Relaxed surfaces of Zr4Rh7Ge6 (Im-3m)

Miller indices refer to the conventional cell with roughly a = 8.2 Å. A slab's termination, or an adsorbate's site, needn't be the most stable one. Unless it was free, the lattice is the bulk crystal's, which may come from another functional.

A (111) slab (48 Ge, 56 Rh and 32 Zr atoms), relaxed in RPBE with the first 95 atoms held:
136
Lattice="11.67 0 0 0 20.2131 0 0 0 24.5286" pbc="T T F"
Ge 1.878 5.66 7.033
Ge 9.792 5.66 7.033
Ge 0 8.918 7.028
Ge 3.95 15.752 7.032
Ge 7.72 15.752 7.032
Ge 5.835 19.01 7.037
Rh 0 20.203 7.204
Rh 4.47 0.808 7.531
Rh 7.2 0.808 7.531
Ge 2.037 1.193 7.463
Ge 9.633 1.193 7.463
Rh 2.946 3.49 7.535
Rh 8.724 3.49 7.535
Rh 4.318 5.891 7.53
Rh 7.352 5.891 7.53
Rh 1.401 10.909 7.533
Rh 10.269 10.909 7.533
Rh 2.938 13.524 7.528
Rh 8.732 13.524 7.528
Rh 1.541 15.91 7.534
Rh 10.129 15.91 7.534
Ge 0 17.837 7.463
Zr 0 3.37 7.61
Zr 5.835 3.386 7.567
Ge 5.835 7.942 7.564
Zr 2.855 8.385 7.611
Zr 8.815 8.385 7.611
Ge 3.944 11.183 7.566
Ge 7.726 11.183 7.566
Zr 0 13.458 7.566
Zr 5.835 13.545 7.619
Zr 2.911 18.535 7.616
Zr 8.759 18.535 7.616
Rh 5.835 16.834 8.604
Rh 0 6.747 8.65
Ge 3.998 2.308 9.514
Ge 7.672 2.308 9.514
Ge 5.835 5.49 9.514
Ge 1.837 12.415 9.514
Ge 9.833 12.415 9.514
Ge 0 15.597 9.514
Zr 0 0 9.823
Rh 2.918 0 9.823
Zr 5.835 0 9.823
Rh 8.753 0 9.823
Rh 1.459 2.527 9.823
Rh 10.211 2.527 9.823
Zr 2.918 5.053 9.823
Zr 8.753 5.053 9.823
Rh 4.376 7.58 9.823
Rh 7.294 7.58 9.823
Zr 0 10.107 9.823
Rh 2.918 10.107 9.823
Zr 5.835 10.107 9.823
Rh 8.753 10.107 9.823
Rh 4.376 12.633 9.823
Rh 7.294 12.633 9.823
Zr 2.918 15.16 9.823
Zr 8.753 15.16 9.823
Rh 1.459 17.686 9.823
Rh 10.211 17.686 9.823
Ge 0 4.616 10.132
Ge 1.837 7.798 10.132
Ge 9.833 7.798 10.132
Ge 5.835 14.723 10.132
Ge 3.998 17.905 10.132
Ge 7.672 17.905 10.132
Rh 5.835 3.369 11.014
Rh 0 13.475 11.014
Ge 0 2.122 11.896
Ge 3.998 9.046 11.896
Ge 7.672 9.046 11.896
Ge 5.835 12.228 11.896
Ge 1.837 19.152 11.896
Ge 9.833 19.152 11.896
Zr 2.918 1.684 12.205
Zr 8.753 1.684 12.205
Rh 1.459 4.211 12.205
Rh 10.211 4.211 12.205
Zr 0 6.738 12.205
Rh 2.918 6.738 12.205
Zr 5.835 6.738 12.205
Rh 8.753 6.738 12.205
Rh 1.459 9.264 12.205
Rh 10.211 9.264 12.205
Zr 2.918 11.791 12.205
Zr 8.753 11.791 12.205
Rh 4.376 14.318 12.205
Rh 7.294 14.318 12.205
Zr 0 16.844 12.205
Rh 2.918 16.844 12.205
Zr 5.835 16.844 12.205
Rh 8.753 16.844 12.205
Rh 4.376 19.371 12.205
Rh 7.294 19.371 12.205
Ge 5.835 1.219 12.476
Ge 3.958 4.449 12.487
Ge 7.712 4.449 12.487
Ge 0 11.306 12.49
Ge 1.863 14.554 12.481
Ge 9.807 14.554 12.481
Rh 0 0.01 13.425
Rh 5.835 10.097 13.378
Zr 0 3.296 14.412
Zr 5.835 3.388 14.394
Zr 2.981 8.459 14.42
Zr 8.689 8.459 14.42
Zr 0 13.455 14.395
Zr 5.835 13.474 14.42
Zr 2.923 18.521 14.415
Zr 8.747 18.521 14.415
Rh 4.3 0.937 14.481
Rh 7.37 0.937 14.481
Rh 2.899 3.322 14.493
Rh 8.772 3.322 14.493
Ge 1.889 5.664 14.471
Ge 9.781 5.664 14.471
Rh 4.433 5.932 14.486
Rh 7.237 5.932 14.486
Ge 0 8.899 14.474
Rh 1.514 10.953 14.492
Rh 10.156 10.953 14.492
Rh 2.884 13.357 14.481
Rh 8.786 13.357 14.481
Rh 1.365 16.032 14.486
Rh 10.305 16.032 14.486
Ge 3.799 15.651 14.565
Ge 7.871 15.651 14.565
Ge 5.835 19.217 14.561
Rh 5.835 16.853 14.836
Ge 1.891 1.092 14.995
Ge 9.779 1.092 14.995
Ge 5.835 7.921 15
Ge 3.954 11.189 14.995
Ge 7.716 11.189 14.995
Ge 0 18.042 14.99

A (111) slab with N added as an adsorbate (48 Ge, 1 N, 56 Rh and 32 Zr atoms), relaxed in RPBE with the first 95 atoms held:
137
Lattice="11.67 0 0 0 20.2131 0 0 0 24.5286" pbc="T T F"
Ge 1.878 5.66 7.033
Ge 9.792 5.66 7.033
Ge 0 8.918 7.028
Ge 3.95 15.752 7.032
Ge 7.72 15.752 7.032
Ge 5.835 19.01 7.037
Rh 0 20.203 7.204
Rh 4.47 0.808 7.531
Rh 7.2 0.808 7.531
Ge 2.037 1.193 7.463
Ge 9.633 1.193 7.463
Rh 2.946 3.49 7.535
Rh 8.724 3.49 7.535
Rh 4.318 5.891 7.53
Rh 7.352 5.891 7.53
Rh 1.401 10.909 7.533
Rh 10.269 10.909 7.533
Rh 2.938 13.524 7.528
Rh 8.732 13.524 7.528
Rh 1.541 15.91 7.534
Rh 10.129 15.91 7.534
Ge 0 17.837 7.463
Zr 0 3.37 7.61
Zr 5.835 3.386 7.567
Ge 5.835 7.942 7.564
Zr 2.855 8.385 7.611
Zr 8.815 8.385 7.611
Ge 3.944 11.183 7.566
Ge 7.726 11.183 7.566
Zr 0 13.458 7.566
Zr 5.835 13.545 7.619
Zr 2.911 18.535 7.616
Zr 8.759 18.535 7.616
Rh 5.835 16.834 8.604
Rh 0 6.747 8.65
Ge 3.998 2.308 9.514
Ge 7.672 2.308 9.514
Ge 5.835 5.49 9.514
Ge 1.837 12.415 9.514
Ge 9.833 12.415 9.514
Ge 0 15.597 9.514
Zr 0 0 9.823
Rh 2.918 0 9.823
Zr 5.835 0 9.823
Rh 8.753 0 9.823
Rh 1.459 2.527 9.823
Rh 10.211 2.527 9.823
Zr 2.918 5.053 9.823
Zr 8.753 5.053 9.823
Rh 4.376 7.58 9.823
Rh 7.294 7.58 9.823
Zr 0 10.107 9.823
Rh 2.918 10.107 9.823
Zr 5.835 10.107 9.823
Rh 8.753 10.107 9.823
Rh 4.376 12.633 9.823
Rh 7.294 12.633 9.823
Zr 2.918 15.16 9.823
Zr 8.753 15.16 9.823
Rh 1.459 17.686 9.823
Rh 10.211 17.686 9.823
Ge 0 4.616 10.132
Ge 1.837 7.798 10.132
Ge 9.833 7.798 10.132
Ge 5.835 14.723 10.132
Ge 3.998 17.905 10.132
Ge 7.672 17.905 10.132
Rh 5.835 3.369 11.014
Rh 0 13.475 11.014
Ge 0 2.122 11.896
Ge 3.998 9.046 11.896
Ge 7.672 9.046 11.896
Ge 5.835 12.228 11.896
Ge 1.837 19.152 11.896
Ge 9.833 19.152 11.896
Zr 2.918 1.684 12.205
Zr 8.753 1.684 12.205
Rh 1.459 4.211 12.205
Rh 10.211 4.211 12.205
Zr 0 6.738 12.205
Rh 2.918 6.738 12.205
Zr 5.835 6.738 12.205
Rh 8.753 6.738 12.205
Rh 1.459 9.264 12.205
Rh 10.211 9.264 12.205
Zr 2.918 11.791 12.205
Zr 8.753 11.791 12.205
Rh 4.376 14.318 12.205
Rh 7.294 14.318 12.205
Zr 0 16.844 12.205
Rh 2.918 16.844 12.205
Zr 5.835 16.844 12.205
Rh 8.753 16.844 12.205
Rh 4.376 19.371 12.205
Rh 7.294 19.371 12.205
Ge 5.835 1.216 12.477
Ge 3.958 4.449 12.486
Ge 7.712 4.449 12.486
Ge 0 11.303 12.517
Ge 1.854 14.541 12.509
Ge 9.816 14.541 12.509
Rh 0 0.045 13.372
Rh 5.835 10.106 13.375
Zr 0 3.269 14.412
Zr 5.835 3.381 14.393
Zr 2.986 8.443 14.416
Zr 8.684 8.443 14.416
Zr 5.835 13.451 14.407
Zr 2.878 18.535 14.433
Zr 8.792 18.535 14.433
Rh 4.3 0.936 14.483
Rh 7.37 0.936 14.483
Rh 2.902 3.32 14.493
Rh 8.768 3.32 14.493
Ge 1.886 5.655 14.467
Ge 9.784 5.655 14.467
Rh 4.432 5.926 14.486
Rh 7.238 5.926 14.486
Ge 0 8.88 14.462
Rh 1.54 10.914 14.508
Rh 10.13 10.914 14.508
Rh 2.931 13.346 14.479
Rh 8.739 13.346 14.479
Ge 3.802 15.684 14.477
Ge 7.868 15.684 14.477
Rh 1.352 16.024 14.521
Rh 10.318 16.024 14.521
Zr 0 13.393 14.568
Ge 5.835 19.215 14.551
Rh 5.835 16.856 14.859
Ge 1.884 1.09 14.988
Ge 9.786 1.09 14.988
Ge 5.835 7.915 15.003
Ge 3.974 11.166 14.999
Ge 7.696 11.166 14.999
Ge 0 18.186 15.078
N 0 15.087 15.656

A (111) slab with N added as an adsorbate (48 Ge, 1 N, 56 Rh and 32 Zr atoms), relaxed in RPBE with the first 95 atoms held:
137
Lattice="11.67 0 0 0 20.2131 0 0 0 24.5286" pbc="T T F"
Ge 1.878 5.66 7.033
Ge 9.792 5.66 7.033
Ge 0 8.918 7.028
Ge 3.95 15.752 7.032
Ge 7.72 15.752 7.032
Ge 5.835 19.01 7.037
Rh 0 20.203 7.204
Rh 4.47 0.808 7.531
Rh 7.2 0.808 7.531
Ge 2.037 1.193 7.463
Ge 9.633 1.193 7.463
Rh 2.946 3.49 7.535
Rh 8.724 3.49 7.535
Rh 4.318 5.891 7.53
Rh 7.352 5.891 7.53
Rh 1.401 10.909 7.533
Rh 10.269 10.909 7.533
Rh 2.938 13.524 7.528
Rh 8.732 13.524 7.528
Rh 1.541 15.91 7.534
Rh 10.129 15.91 7.534
Ge 0 17.837 7.463
Zr 0 3.37 7.61
Zr 5.835 3.386 7.567
Ge 5.835 7.942 7.564
Zr 2.855 8.385 7.611
Zr 8.815 8.385 7.611
Ge 3.944 11.183 7.566
Ge 7.726 11.183 7.566
Zr 0 13.458 7.566
Zr 5.835 13.545 7.619
Zr 2.911 18.535 7.616
Zr 8.759 18.535 7.616
Rh 5.835 16.834 8.604
Rh 0 6.747 8.65
Ge 3.998 2.308 9.514
Ge 7.672 2.308 9.514
Ge 5.835 5.49 9.514
Ge 1.837 12.415 9.514
Ge 9.833 12.415 9.514
Ge 0 15.597 9.514
Zr 0 0 9.823
Rh 2.918 0 9.823
Zr 5.835 0 9.823
Rh 8.753 0 9.823
Rh 1.459 2.527 9.823
Rh 10.211 2.527 9.823
Zr 2.918 5.053 9.823
Zr 8.753 5.053 9.823
Rh 4.376 7.58 9.823
Rh 7.294 7.58 9.823
Zr 0 10.107 9.823
Rh 2.918 10.107 9.823
Zr 5.835 10.107 9.823
Rh 8.753 10.107 9.823
Rh 4.376 12.633 9.823
Rh 7.294 12.633 9.823
Zr 2.918 15.16 9.823
Zr 8.753 15.16 9.823
Rh 1.459 17.686 9.823
Rh 10.211 17.686 9.823
Ge 0 4.616 10.132
Ge 1.837 7.798 10.132
Ge 9.833 7.798 10.132
Ge 5.835 14.723 10.132
Ge 3.998 17.905 10.132
Ge 7.672 17.905 10.132
Rh 5.835 3.369 11.014
Rh 0 13.475 11.014
Ge 0 2.122 11.896
Ge 3.998 9.046 11.896
Ge 7.672 9.046 11.896
Ge 5.835 12.228 11.896
Ge 1.837 19.152 11.896
Ge 9.833 19.152 11.896
Zr 2.918 1.684 12.205
Zr 8.753 1.684 12.205
Rh 1.459 4.211 12.205
Rh 10.211 4.211 12.205
Zr 0 6.738 12.205
Rh 2.918 6.738 12.205
Zr 5.835 6.738 12.205
Rh 8.753 6.738 12.205
Rh 1.459 9.264 12.205
Rh 10.211 9.264 12.205
Zr 2.918 11.791 12.205
Zr 8.753 11.791 12.205
Rh 4.376 14.318 12.205
Rh 7.294 14.318 12.205
Zr 0 16.844 12.205
Rh 2.918 16.844 12.205
Zr 5.835 16.844 12.205
Rh 8.753 16.844 12.205
Rh 4.376 19.371 12.205
Rh 7.294 19.371 12.205
Ge 5.825 1.219 12.474
Ge 7.71 4.449 12.487
Ge 3.956 4.452 12.486
Ge 0.002 11.311 12.496
Ge 1.842 14.574 12.473
Ge 9.8 14.553 12.481
Rh 11.652 0.044 13.419
Rh 5.833 10.104 13.375
Zr 11.658 3.294 14.41
Zr 5.821 3.399 14.394
Zr 2.975 8.47 14.416
Zr 8.689 8.459 14.42
Zr 5.851 13.45 14.424
Zr 11.66 13.494 14.398
Ge 3.844 15.624 14.449
Zr 8.649 18.531 14.413
Rh 7.358 0.943 14.476
Rh 4.294 0.972 14.491
Rh 2.883 3.34 14.496
Rh 8.758 3.33 14.494
Ge 1.882 5.679 14.466
Ge 9.778 5.667 14.471
Rh 4.427 5.941 14.486
Rh 7.233 5.941 14.486
Ge 11.661 8.899 14.476
Rh 1.519 10.941 14.5
Rh 10.158 10.957 14.492
Rh 2.878 13.35 14.46
Rh 8.766 13.351 14.486
Rh 1.36 15.986 14.527
Rh 10.3 15.989 14.502
Ge 7.866 15.654 14.562
Zr 2.889 18.488 14.587
Ge 5.8 19.239 14.558
Rh 5.833 16.874 14.841
Ge 1.88 1.112 14.965
Ge 9.76 1.101 14.999
Ge 5.828 7.929 14.998
Ge 3.96 11.202 15.004
Ge 7.718 11.171 14.999
Ge 11.413 18.156 15.073
N 1.426 17.736 15.745
